Relaxed structures from a DFT study of an interstitial O2 molecule in amorphous In-Ga-Zn oxide (In:Ga:Zn = 1:2:1)

They can include metastable forms and reference structures, such as a clean host or a free molecule. Learned potentials proposed many of the starting structures, and made any amorphous part.

A periodic cell (Ga36In18O101Zn18, net moment 2 μB), relaxed in r2SCAN:
173
Lattice="13.0268 0 0 0 13.0268 0 0 0 13.0268" pbc="T T T"
Ga 3.388 8.181 0.038
O 8.466 12.926 0.131
O 12.831 3.798 0.167
Ga 1.401 2.847 0.342
Ga 10.378 8.076 0.39
O 6.988 2.537 0.633
O 8.093 5.437 0.569
O 4.89 9.045 0.568
O 10.219 9.956 0.617
O 4.329 12.467 0.577
Ga 8.598 1.575 0.731
O 12.373 8.467 0.682
Ga 12.006 10.344 0.667
O 0.357 11.621 0.931
O 5.469 12.142 0.851
Ga 11.281 3.125 0.972
Zn 8.765 11.229 1.037
Ga 1.44 5.934 1.163
Ga 0.024 0.451 1.251
O 1.662 1.36 1.389
O 2.26 4.285 1.356
O 4.259 2.369 1.507
O 2.923 7.051 1.504
O 7.402 9.916 1.713
O 11.681 1.593 1.884
Ga 9.136 5.601 2.037
O 10.604 4.484 2.113
O 9.703 7.408 2.068
Zn 5.699 9.021 2.345
Ga 3.754 3.985 2.382
O 5.518 4.54 2.432
In 3.333 0.55 2.521
O 0.218 6.197 2.458
O 8.5 1.714 2.588
In 6.384 2.346 2.669
O 6.938 7.523 2.742
Zn 12.673 8.111 2.717
Ga 8.4 8.652 2.709
O 12.023 10.099 2.706
O 9.686 11.976 2.714
O 2.96 11.547 2.805
O 5.488 0.41 3
In 0.917 11.036 3.017
Ga 2.75 7.819 3.172
O 1.348 8.966 3.219
Ga 6.457 5.868 3.306
O 0.304 0.033 3.428
O 4.242 8.764 3.507
O 8.172 5.147 3.639
In 11.816 5.217 3.645
Ga 10.579 10.678 3.649
Ga 9.197 0.422 3.69
Zn 12.071 1.528 3.762
O 9.239 9.471 4.142
O 3.178 3.908 4.181
O 12.516 3.365 4.27
O 3.061 1.035 4.485
Ga 6.035 12.531 4.489
O 2.387 6.747 4.632
O 12.05 7.12 4.569
In 3.437 10.345 4.557
O 6.086 2.709 4.724
O 7.771 0.119 4.834
O 10.649 0.713 4.784
O 5.522 6.253 4.795
O 5.491 10.832 4.775
Zn 1.356 3.691 4.91
Zn 4.247 2.358 5.185
Zn 3.777 5.492 5.162
O 1.564 11.087 5.156
In 1.372 0.186 5.364
Ga 8.626 4.571 5.405
Ga 0.723 6.971 5.438
O 11.226 10.951 5.387
O 10.452 5.002 5.496
O 8.621 2.787 5.757
Ga 7.143 1.627 5.87
O 5.604 0.354 6.117
O 0.99 2.181 6.084
Zn 11.795 3.457 6.131
O 0.611 5.2 6.063
Zn 10.851 6.885 6.129
O 3.696 9.149 6.416
In 9.569 10.1 6.374
Ga 11.172 12.924 6.382
Ga 6.105 6.404 6.518
O 0.582 8.402 6.514
In 5.866 9.831 6.583
In 0.141 10.418 6.654
O 7.588 5.354 6.777
O 9.517 8.12 6.843
O 12.933 12.549 6.821
O 7.671 10.811 6.946
O 4.016 2.338 7.147
O 4.396 5.726 7.058
O 11.193 1.698 7.196
Zn 3.238 7.337 7.292
O 2.604 0.157 7.352
O 6.274 7.982 7.412
Ga 4.418 0.457 7.469
Ga 2.132 2.129 7.516
Zn 9.35 2.271 7.5
O 9.949 12.046 7.471
O 7.704 1.114 7.684
Ga 8.189 12.339 7.899
O 12.258 3.921 8.025
Ga 0.799 5.005 8.018
O 11.421 6.723 8.117
O 4.851 10.913 8.116
O 2.231 3.843 8.183
O 1.616 6.666 8.171
O 11.848 9.679 8.176
Ga 3.307 9.87 8.155
Zn 4.288 4.136 8.285
O 1.657 10.56 8.31
Zn 13.017 8.028 8.431
Ga 9.934 7.81 8.612
Ga 12.292 2.134 8.658
O 9.256 3.686 8.757
O 6.037 3.476 8.927
Zn 10.759 5.02 8.855
O 1.013 1.65 9.011
In 7.531 4.946 9.005
In 1.411 12.522 9.001
O 3.671 8.272 9.07
O 4.894 0.403 9.221
Zn 5.613 7.918 9.334
O 8.977 6.493 9.494
Zn 6.052 10.98 9.621
O 7.651 12.064 9.626
In 6.495 1.655 9.743
O 9.761 9.265 9.763
O 12.629 12.317 9.86
O 3.56 4.963 10.03
In 11.437 10.619 9.982
O 11.292 1.826 10.145
O 0.736 4.977 10.109
O 6.173 6.226 10.055
In 2.217 6.743 10.229
Zn 2.1 3.588 10.253
O 0.416 7.878 10.368
O 6.618 9.175 10.447
O 8.2 1.342 10.832
In 9.609 2.89 10.797
O 10.767 4.665 10.784
O 2.415 12.379 10.907
Ga 4.171 12.906 10.926
Ga 8.416 9.207 10.985
Ga 11.802 0.342 11.133
Ga 4.848 5.603 11.132
O 10.365 12.166 11.09
O 7.952 4.288 11.188
O 5.122 11.399 11.269
Ga 8.555 12.52 11.291
O 5.054 1.381 11.584
In 9.183 6.011 11.605
In 12.474 5.369 11.71
O 3.787 7.035 11.69
O 12.607 10.219 11.789
O 2.595 2.835 11.972
O 8.068 10.746 11.984
Ga 0.42 8.43 12.127
Zn 1.396 11.184 12.072
O 8.794 7.969 12.266
O 5.255 4.323 12.42
O 12.791 0.916 12.502
O 1.034 6.526 12.512
In 6.166 10.084 12.47
Ga 4.346 2.673 12.636
O 10.946 6.488 12.647
O 2.028 9.311 12.556
Ga 7.072 4.144 12.821
O 9.857 2.661 12.939

A periodic cell (Ga36In18O101Zn18, net moment 2 μB), relaxed in HSE06:
173
Lattice="13.0268 0 0 0 13.0268 0 0 0 13.0268" pbc="T T T"
Ga 3.388 8.175 0.039
O 8.473 12.916 0.112
O 12.829 3.792 0.177
Ga 1.417 2.882 0.375
Ga 10.373 8.077 0.385
O 4.905 9.032 0.538
O 6.984 2.536 0.637
O 8.11 5.421 0.572
O 10.229 9.951 0.601
O 4.381 12.448 0.591
Ga 8.585 1.561 0.721
O 12.374 8.466 0.693
Ga 12.012 10.337 0.676
O 0.336 11.639 0.942
O 5.493 12.116 0.858
Ga 11.276 3.117 0.972
Zn 8.757 11.212 1.03
Ga 0.011 0.462 1.18
Ga 1.442 5.951 1.184
O 1.644 1.362 1.38
O 2.262 4.305 1.384
O 4.237 2.373 1.502
O 2.918 7.072 1.515
O 7.416 9.9 1.732
O 11.695 1.584 1.87
Ga 9.141 5.596 2.041
O 10.616 4.49 2.111
O 9.7 7.402 2.057
Zn 5.704 9.001 2.321
Ga 3.763 3.982 2.392
O 5.523 4.532 2.429
O 0.219 6.2 2.473
In 3.292 0.57 2.552
O 8.482 1.686 2.574
In 6.379 2.326 2.667
O 6.939 7.506 2.739
Zn 12.684 8.121 2.726
Ga 8.398 8.637 2.712
O 12.023 10.113 2.707
O 9.664 11.954 2.724
O 2.938 11.575 2.815
O 5.447 0.433 3.01
In 0.903 11.066 3.033
Ga 2.743 7.851 3.177
O 1.348 8.997 3.212
Ga 6.463 5.853 3.303
O 0.328 0.042 3.489
O 4.234 8.801 3.487
O 8.181 5.152 3.643
In 11.823 5.212 3.646
Ga 10.573 10.668 3.649
Ga 9.181 0.405 3.686
Zn 12.076 1.516 3.751
O 9.244 9.45 4.142
O 3.184 3.916 4.182
O 12.515 3.368 4.268
O 3.043 1.055 4.505
Ga 6.001 12.56 4.494
O 2.387 6.773 4.631
O 12.06 7.098 4.58
In 3.428 10.362 4.552
O 6.093 2.709 4.71
O 7.745 0.129 4.82
O 10.638 0.702 4.765
O 5.532 6.245 4.787
O 5.457 10.87 4.802
Zn 1.357 3.676 4.914
Zn 3.775 5.513 5.145
Zn 4.255 2.361 5.19
O 1.569 11.084 5.172
In 1.375 0.181 5.39
Ga 8.629 4.578 5.412
O 11.211 10.932 5.386
O 10.45 5.005 5.495
Ga 0.727 6.964 5.45
O 8.613 2.801 5.768
Ga 7.147 1.634 5.862
O 5.589 0.392 6.117
O 0.986 2.179 6.096
Zn 11.794 3.459 6.129
O 0.638 5.196 6.073
Zn 10.856 6.886 6.138
In 9.54 10.1 6.343
O 3.695 9.157 6.412
Ga 11.167 12.914 6.36
Ga 6.106 6.403 6.508
O 0.572 8.399 6.517
In 5.853 9.842 6.576
In 0.147 10.411 6.67
O 7.587 5.361 6.781
O 12.919 12.533 6.812
O 9.54 8.14 6.859
O 7.66 10.813 6.926
O 4.398 5.731 7.045
O 11.185 1.699 7.173
O 3.997 2.363 7.154
Zn 3.243 7.341 7.294
O 2.61 0.173 7.376
O 6.266 7.99 7.379
O 9.934 12.041 7.431
Ga 4.416 0.502 7.474
Ga 2.113 2.129 7.532
Zn 9.341 2.269 7.507
O 7.703 1.105 7.673
Ga 8.19 12.337 7.884
O 12.259 3.921 8.031
Ga 0.804 4.999 8.027
O 11.42 6.719 8.13
Ga 3.315 9.869 8.149
O 4.864 10.888 8.126
O 2.217 3.824 8.231
O 1.619 6.658 8.173
O 11.883 9.678 8.209
Zn 4.286 4.148 8.284
O 1.678 10.576 8.3
Zn 13.022 8.02 8.443
Ga 12.273 2.127 8.638
Ga 9.943 7.806 8.62
O 9.252 3.683 8.771
O 6.046 3.482 8.934
Zn 10.765 5.014 8.88
O 0.976 1.62 8.992
In 7.54 4.944 9.01
In 1.407 12.518 9.005
O 3.677 8.272 9.065
O 4.926 0.403 9.212
Zn 5.628 7.914 9.306
O 8.991 6.48 9.498
Zn 6.071 10.989 9.613
O 7.682 12.042 9.612
In 6.493 1.673 9.751
O 9.784 9.243 9.787
O 12.643 12.282 9.876
O 3.568 4.985 10.026
O 6.173 6.222 10.041
In 11.455 10.593 10.003
O 11.251 1.799 10.105
O 0.733 5.003 10.127
In 2.228 6.756 10.218
Zn 2.106 3.63 10.286
O 0.46 7.896 10.382
O 6.633 9.167 10.431
O 8.191 1.337 10.821
In 9.605 2.884 10.803
O 10.775 4.643 10.809
O 2.428 12.374 10.895
Ga 4.178 12.907 10.904
Ga 8.428 9.2 10.99
Ga 11.782 0.329 11.094
Ga 4.855 5.612 11.13
O 10.361 12.145 11.066
O 7.963 4.291 11.197
O 5.133 11.41 11.261
Ga 8.558 12.507 11.278
O 5.031 1.393 11.569
In 9.194 6.006 11.603
In 12.478 5.36 11.727
O 3.779 7.028 11.694
O 12.617 10.206 11.804
O 2.595 2.868 11.997
O 8.048 10.731 11.983
Ga 0.429 8.419 12.146
Zn 1.402 11.166 12.055
O 8.787 7.955 12.263
O 5.266 4.324 12.408
In 6.15 10.048 12.409
O 12.757 0.919 12.457
O 1.021 6.522 12.537
Ga 4.347 2.681 12.638
O 10.958 6.521 12.601
O 2.034 9.306 12.568
Ga 7.078 4.143 12.825
O 9.851 2.648 12.944

A periodic cell (Ga36In18O101Zn18, charge -1, net moment 1 μB), relaxed in r2SCAN:
173
Lattice="13.0268 0 0 0 13.0268 0 0 0 13.0268" pbc="T T T"
Ga 1.208 2.659 0.15
O 12.793 3.874 0.14
Ga 3.383 8.079 0.079
O 8.496 12.963 0.083
O 3.418 12.595 0.209
Ga 10.414 8.048 0.338
O 6.995 2.552 0.527
O 8.085 5.416 0.452
O 4.615 9.407 0.537
Ga 8.612 1.613 0.665
Zn 2.889 10.801 0.656
O 12.352 8.445 0.798
Ga 11.851 10.313 0.751
Ga 11.258 3.148 0.915
O 10.077 9.832 0.901
Zn 8.768 11.29 1.015
Ga 1.424 5.874 1.09
O 0.043 11.665 1.069
O 2.279 4.254 1.158
Ga 13.006 0.472 1.331
O 4.263 2.412 1.391
O 1.55 1.477 1.517
O 2.959 6.955 1.534
O 7.252 9.953 1.51
O 11.588 1.611 1.856
Ga 9.077 5.564 1.959
O 9.649 7.326 1.951
O 10.554 4.468 2.071
In 3.393 0.442 2.161
Ga 3.692 3.997 2.288
O 5.454 4.579 2.345
Zn 5.614 9.07 2.273
O 6.838 7.526 2.44
O 8.488 1.743 2.512
In 6.327 2.31 2.526
O 0.314 6.147 2.486
Ga 8.357 8.638 2.454
O 2.806 11.37 2.574
O 5.528 0.308 2.735
Zn 12.645 8.096 2.746
O 9.639 11.94 2.725
O 11.92 10.022 2.881
In 0.729 11.031 3.066
Ga 6.391 5.923 3.176
Ga 2.695 7.77 3.173
O 1.322 8.945 3.293
O 4.198 8.741 3.446
O 0.209 0.065 3.479
Ga 9.164 0.429 3.612
O 8.107 5.209 3.559
In 11.777 5.243 3.555
Zn 12 1.594 3.747
Ga 10.38 10.559 3.725
O 9.041 9.355 3.961
O 3.147 3.931 4.099
O 3.161 0.881 4.201
O 12.47 3.414 4.249
Ga 5.973 12.569 4.332
O 12.036 7.11 4.499
In 3.402 10.304 4.518
O 6.033 2.703 4.561
O 7.71 0.151 4.711
O 5.537 6.326 4.715
O 2.413 6.797 4.729
O 5.443 10.872 4.719
O 10.576 0.767 4.75
Zn 1.324 3.765 4.809
Zn 4.2 2.259 5.027
Zn 3.828 5.467 5.088
O 1.571 11.144 5.077
In 1.462 0.257 5.226
Ga 8.581 4.648 5.318
O 10.405 5.093 5.447
Ga 0.694 6.987 5.422
O 11.112 10.985 5.434
O 8.566 2.864 5.638
Ga 7.115 1.657 5.732
O 5.543 0.43 5.947
O 1.123 2.217 5.948
O 0.565 5.216 6.028
Zn 11.755 3.632 6.095
Zn 10.837 6.997 6.054
Ga 11.175 13.009 6.319
Ga 6.111 6.503 6.448
O 3.697 9.225 6.396
O 0.311 8.412 6.461
In 5.981 9.951 6.546
In 0.112 10.451 6.502
O 7.573 5.422 6.715
O 9.537 8.187 6.829
O 12.956 12.604 6.753
In 9.838 10.221 6.942
O 7.809 10.908 6.917
O 4.036 2.425 7.034
O 4.412 5.787 6.977
O 11.221 1.814 7.085
O 2.69 0.214 7.248
Zn 3.27 7.42 7.174
Ga 4.51 0.571 7.431
Ga 2.17 2.172 7.442
Zn 9.338 2.329 7.354
O 6.293 8.068 7.357
O 7.716 1.188 7.537
O 10.037 12.286 7.602
Ga 8.202 12.465 7.876
O 12.276 4.002 7.998
Ga 0.817 5.089 7.978
O 1.618 6.762 8.055
O 11.445 6.79 8.133
O 11.782 9.903 8.136
O 1.624 10.559 8.079
O 4.948 10.839 8.143
O 2.22 3.871 8.174
Zn 4.282 4.215 8.192
Ga 3.328 9.942 8.188
Zn 13.003 8.132 8.429
Ga 12.292 2.21 8.568
Ga 9.891 7.766 8.589
O 9.275 3.702 8.671
In 1.27 12.514 8.676
O 0.982 1.616 8.849
Zn 10.762 5.058 8.821
O 5.995 3.56 8.893
In 7.528 4.968 8.922
O 5.233 0.323 9.049
O 3.685 8.287 9.014
Zn 5.655 8.081 9.301
O 8.99 6.447 9.453
O 9.677 9.34 9.569
O 7.847 11.974 9.59
Zn 5.981 11.404 9.653
In 6.443 1.777 9.792
O 3.57 5.102 9.948
O 0.756 5.133 10.042
O 6.212 6.328 9.951
O 11.399 1.853 10.106
In 2.272 6.907 10.128
In 11.443 10.686 10.068
O 12.894 12.232 10.1
Zn 2.133 3.751 10.213
O 0.579 8.133 10.33
O 3.26 10.938 10.338
O 2.994 12.246 10.328
O 6.565 9.268 10.549
O 8.207 1.357 10.749
In 9.638 2.872 10.698
O 10.787 4.654 10.734
Ga 8.408 9.263 10.893
Ga 4.896 5.71 11.025
Ga 11.994 0.426 11.146
O 7.943 4.275 11.08
O 10.488 12.326 11.11
Ga 8.62 12.535 11.25
O 4.967 1.628 11.463
O 5.68 11.84 11.527
In 9.198 5.988 11.566
In 12.495 5.401 11.662
O 3.849 7.118 11.656
Ga 4.296 12.965 11.708
O 2.488 2.835 11.854
O 12.106 9.916 11.876
O 8.271 10.754 11.967
O 8.889 7.986 12.121
Ga 0.391 8.557 12.158
O 5.236 4.431 12.33
O 12.926 1.144 12.541
O 1.02 6.615 12.482
In 6.287 10.165 12.543
Ga 4.219 2.862 12.577
O 10.973 6.463 12.6
Ga 7.046 4.142 12.701
O 9.864 2.684 12.847
O 2.002 9.28 12.85

A periodic cell (Ga36In18O101Zn18, charge -1, net moment 1 μB), relaxed in HSE06:
173
Lattice="13.0268 0 0 0 13.0268 0 0 0 13.0268" pbc="T T T"
O 12.791 3.872 0.141
Ga 3.38 8.07 0.071
O 8.509 12.963 0.066
Ga 1.239 2.708 0.191
O 3.425 12.587 0.235
Ga 10.418 8.052 0.333
O 6.999 2.559 0.531
O 8.101 5.413 0.457
O 4.621 9.387 0.52
Ga 8.611 1.608 0.655
Ga 11.866 10.313 0.738
Zn 2.892 10.789 0.675
O 12.351 8.45 0.788
Ga 11.258 3.151 0.916
O 10.096 9.844 0.868
Zn 8.767 11.283 1.005
Ga 1.419 5.887 1.104
O 0.034 11.674 1.084
O 2.261 4.257 1.199
Ga 13.001 0.48 1.265
O 4.261 2.416 1.397
O 1.545 1.464 1.5
O 2.95 6.964 1.537
O 7.252 9.935 1.487
O 11.609 1.614 1.844
O 9.643 7.333 1.937
Ga 9.085 5.57 1.963
O 10.566 4.481 2.073
In 3.378 0.431 2.173
Zn 5.604 9.043 2.25
Ga 3.7 3.995 2.299
O 5.446 4.595 2.336
O 6.835 7.518 2.44
Ga 8.346 8.631 2.444
O 8.479 1.713 2.499
In 6.326 2.269 2.512
O 0.297 6.155 2.485
O 2.793 11.37 2.588
O 5.511 0.292 2.735
Zn 12.648 8.107 2.746
O 9.625 11.923 2.73
O 11.924 10.028 2.875
In 0.718 11.049 3.079
Ga 6.393 5.916 3.175
Ga 2.684 7.789 3.17
O 1.318 8.962 3.284
O 4.184 8.761 3.438
O 0.23 0.065 3.512
Ga 9.158 0.411 3.609
O 8.113 5.221 3.561
In 11.786 5.241 3.56
Zn 12.013 1.58 3.733
Ga 10.381 10.547 3.717
O 9.044 9.343 3.941
O 3.155 3.936 4.104
O 3.161 0.879 4.201
O 12.469 3.417 4.248
Ga 5.953 12.575 4.34
O 6.037 2.683 4.526
O 12.043 7.096 4.512
In 3.397 10.301 4.529
O 7.695 0.148 4.695
O 10.576 0.755 4.737
O 5.55 6.324 4.715
O 2.401 6.802 4.711
Zn 1.325 3.759 4.814
O 5.418 10.89 4.761
Zn 4.203 2.263 5.021
Zn 3.827 5.49 5.077
O 1.576 11.137 5.087
In 1.474 0.249 5.233
Ga 8.579 4.659 5.32
O 10.4 5.095 5.447
Ga 0.696 6.984 5.433
O 11.112 10.964 5.427
O 8.553 2.88 5.639
Ga 7.123 1.656 5.713
O 5.537 0.454 5.944
O 1.137 2.207 5.942
O 0.582 5.214 6.037
Zn 11.752 3.636 6.093
Zn 10.832 6.996 6.061
Ga 11.18 13.009 6.307
Ga 6.114 6.505 6.447
O 3.69 9.219 6.396
O 0.325 8.415 6.467
In 0.118 10.448 6.514
In 5.985 9.962 6.562
O 7.571 5.427 6.721
O 12.955 12.593 6.744
O 9.544 8.201 6.843
In 9.848 10.224 6.933
O 7.816 10.901 6.923
O 4.027 2.442 7.03
O 4.418 5.787 6.969
O 11.215 1.818 7.073
Zn 3.278 7.411 7.192
O 2.697 0.231 7.263
O 6.28 8.075 7.342
Ga 4.513 0.608 7.428
Ga 2.16 2.172 7.444
Zn 9.327 2.335 7.354
O 7.729 1.174 7.505
O 10.038 12.28 7.577
Ga 8.211 12.463 7.867
O 12.276 4.002 7.999
Ga 0.824 5.075 7.986
O 1.618 6.748 8.062
O 11.434 6.794 8.139
O 11.784 9.905 8.14
O 1.64 10.579 8.075
O 2.216 3.855 8.197
Zn 4.289 4.216 8.192
Ga 3.327 9.93 8.17
O 4.949 10.811 8.165
Zn 12.998 8.119 8.433
Ga 12.276 2.209 8.558
Ga 9.887 7.769 8.598
O 9.271 3.703 8.681
In 1.269 12.52 8.671
O 0.957 1.606 8.829
Zn 10.764 5.057 8.836
O 6.007 3.555 8.912
In 7.534 4.964 8.932
O 5.251 0.342 9.031
O 3.679 8.288 9.018
Zn 5.661 8.084 9.3
O 8.995 6.443 9.458
O 9.693 9.329 9.594
Zn 5.978 11.443 9.648
O 7.845 11.995 9.583
In 6.434 1.781 9.817
O 3.571 5.106 9.942
O 6.201 6.316 9.932
O 11.374 1.848 10.087
O 0.753 5.135 10.055
In 2.274 6.903 10.122
In 11.457 10.681 10.069
O 12.883 12.236 10.073
Zn 2.136 3.765 10.234
O 0.593 8.12 10.336
O 3.174 10.975 10.403
O 2.969 12.27 10.358
O 6.58 9.236 10.571
O 8.204 1.368 10.746
In 9.636 2.878 10.704
O 10.792 4.649 10.747
Ga 8.417 9.259 10.906
Ga 4.897 5.705 11.018
Ga 11.988 0.426 11.12
O 7.957 4.288 11.093
O 10.49 12.317 11.085
Ga 8.631 12.535 11.239
O 4.963 1.611 11.475
O 5.641 11.811 11.524
In 9.21 5.991 11.566
In 12.497 5.399 11.67
O 3.836 7.097 11.656
Ga 4.283 12.954 11.73
O 2.504 2.864 11.883
O 12.142 9.93 11.867
O 8.255 10.759 11.957
O 8.897 7.979 12.124
Ga 0.402 8.556 12.157
O 5.251 4.424 12.316
O 12.916 1.146 12.508
O 1.012 6.607 12.496
In 6.284 10.152 12.527
Ga 4.239 2.858 12.584
O 10.981 6.48 12.574
Ga 7.056 4.15 12.709
O 9.864 2.684 12.853
O 2.006 9.27 12.857

A periodic cell (Ga36In18O101Zn18, charge -2), relaxed in r2SCAN:
173
Lattice="13.0268 0 0 0 13.0268 0 0 0 13.0268" pbc="T T T"
O 12.787 3.829 0.115
Ga 3.367 8.171 0.062
O 8.464 12.967 0.098
Ga 1.23 2.65 0.153
O 3.295 12.66 0.208
Ga 10.399 8.07 0.333
O 7.011 2.577 0.546
O 8.091 5.436 0.466
O 4.829 9.134 0.506
Ga 8.613 1.617 0.672
Ga 11.938 10.315 0.711
O 12.345 8.429 0.757
O 10.148 9.886 0.825
Ga 11.267 3.128 0.931
O 0.291 11.621 0.93
Zn 8.78 11.281 1.016
Ga 1.447 5.892 1.087
O 2.296 4.268 1.162
Ga 0.046 0.453 1.361
O 4.281 2.4 1.41
O 2.925 7.016 1.514
O 1.565 1.517 1.55
O 7.308 9.955 1.569
O 11.607 1.575 1.842
Ga 9.098 5.582 1.964
O 9.669 7.351 1.959
O 10.569 4.469 2.069
In 3.417 0.361 2.179
Ga 3.696 3.976 2.299
Zn 5.63 9.018 2.276
O 5.46 4.577 2.357
O 8.501 1.748 2.52
In 6.328 2.301 2.534
O 0.294 6.132 2.46
O 6.895 7.52 2.539
Ga 8.378 8.654 2.516
Zn 12.65 8.083 2.702
O 9.682 11.966 2.703
O 5.556 0.295 2.76
O 12.003 10.111 2.768
O 2.92 11.401 2.772
In 0.884 10.98 3.037
Ga 6.412 5.9 3.2
Ga 2.728 7.786 3.18
O 1.303 8.893 3.315
O 0.222 0.004 3.397
O 4.237 8.72 3.497
Ga 9.192 0.438 3.613
O 8.134 5.19 3.563
In 11.795 5.23 3.569
Zn 12.04 1.558 3.73
Ga 10.475 10.603 3.675
O 9.169 9.371 3.974
O 3.152 3.934 4.107
O 3.129 0.944 4.195
O 12.475 3.386 4.239
Ga 6.019 12.542 4.343
O 12.032 7.124 4.482
In 3.474 10.329 4.548
O 6.058 2.703 4.572
O 7.748 0.14 4.718
O 10.607 0.772 4.749
O 5.55 6.291 4.735
O 2.423 6.79 4.727
Zn 1.333 3.74 4.814
O 5.521 10.848 4.773
Zn 4.222 2.254 5.03
Zn 3.829 5.461 5.097
O 1.585 11.108 5.12
In 1.474 0.218 5.223
Ga 8.596 4.637 5.325
O 10.421 5.079 5.445
Ga 0.699 7.005 5.399
O 11.158 10.988 5.397
O 8.589 2.855 5.645
Ga 7.138 1.643 5.737
O 5.553 0.428 5.936
O 1.106 2.192 5.946
O 0.552 5.221 5.997
Zn 10.837 6.989 6.045
Zn 11.759 3.581 6.088
Ga 11.202 13.006 6.323
O 3.721 9.193 6.404
Ga 6.117 6.487 6.464
O 0.333 8.421 6.46
In 5.993 9.934 6.609
In 0.148 10.482 6.559
O 7.59 5.418 6.722
O 12.974 12.624 6.719
O 9.523 8.181 6.817
In 9.846 10.211 6.843
O 7.818 10.89 6.942
O 4.044 2.418 7.036
O 4.42 5.772 6.99
O 11.217 1.795 7.113
Zn 3.263 7.383 7.183
O 2.706 0.204 7.271
Ga 4.525 0.576 7.432
Ga 2.167 2.143 7.433
Zn 9.342 2.325 7.376
O 6.302 8.041 7.39
O 7.753 1.165 7.525
O 10.048 12.25 7.577
Ga 0.811 5.061 7.949
Ga 8.222 12.446 7.901
O 12.274 3.976 7.983
O 1.609 6.731 8.05
O 2.225 3.866 8.124
O 11.411 6.773 8.105
O 11.767 9.874 8.112
O 1.655 10.565 8.133
Zn 4.279 4.197 8.201
Ga 3.325 9.889 8.166
O 4.919 10.811 8.197
Zn 12.976 8.103 8.4
Ga 12.312 2.175 8.583
Ga 9.877 7.779 8.583
O 9.263 3.713 8.677
Zn 10.764 5.042 8.799
O 1.013 1.64 8.88
O 6.01 3.554 8.88
In 7.515 4.982 8.942
In 1.442 12.503 8.876
O 5.327 0.324 9.006
O 3.664 8.256 9.026
Zn 5.639 8.071 9.333
O 8.953 6.48 9.458
O 9.7 9.329 9.607
O 7.852 11.964 9.615
Zn 5.952 11.443 9.682
In 6.439 1.797 9.834
O 12.753 12.326 9.93
O 3.56 5.048 9.954
O 0.741 5.072 10.03
O 6.18 6.318 9.992
In 11.433 10.698 10.036
O 11.406 1.894 10.137
In 2.229 6.847 10.131
Zn 2.111 3.68 10.179
O 0.49 8.027 10.298
O 2.906 12.659 10.419
O 6.569 9.278 10.525
In 9.632 2.889 10.708
O 10.763 4.678 10.719
O 8.221 1.361 10.753
O 2.483 11.269 10.832
Ga 8.394 9.275 10.895
Ga 11.972 0.434 11.148
O 7.937 4.284 11.097
Ga 4.843 5.715 11.055
O 10.479 12.316 11.156
Ga 8.617 12.538 11.27
O 5.02 1.63 11.502
O 5.572 11.8 11.543
In 9.183 6.013 11.563
In 12.478 5.372 11.657
O 3.744 7.088 11.663
Ga 4.226 12.989 11.707
O 12.22 9.982 11.834
O 2.506 2.839 11.862
O 8.24 10.759 11.983
O 8.867 8.004 12.138
Ga 0.364 8.488 12.112
O 5.229 4.442 12.356
O 12.974 1.067 12.54
O 0.99 6.573 12.469
Ga 4.232 2.854 12.595
O 10.961 6.481 12.583
In 6.276 10.163 12.552
Ga 7.038 4.168 12.723
O 1.933 9.274 12.782
Zn 2.026 11.246 12.751
O 9.876 2.675 12.854
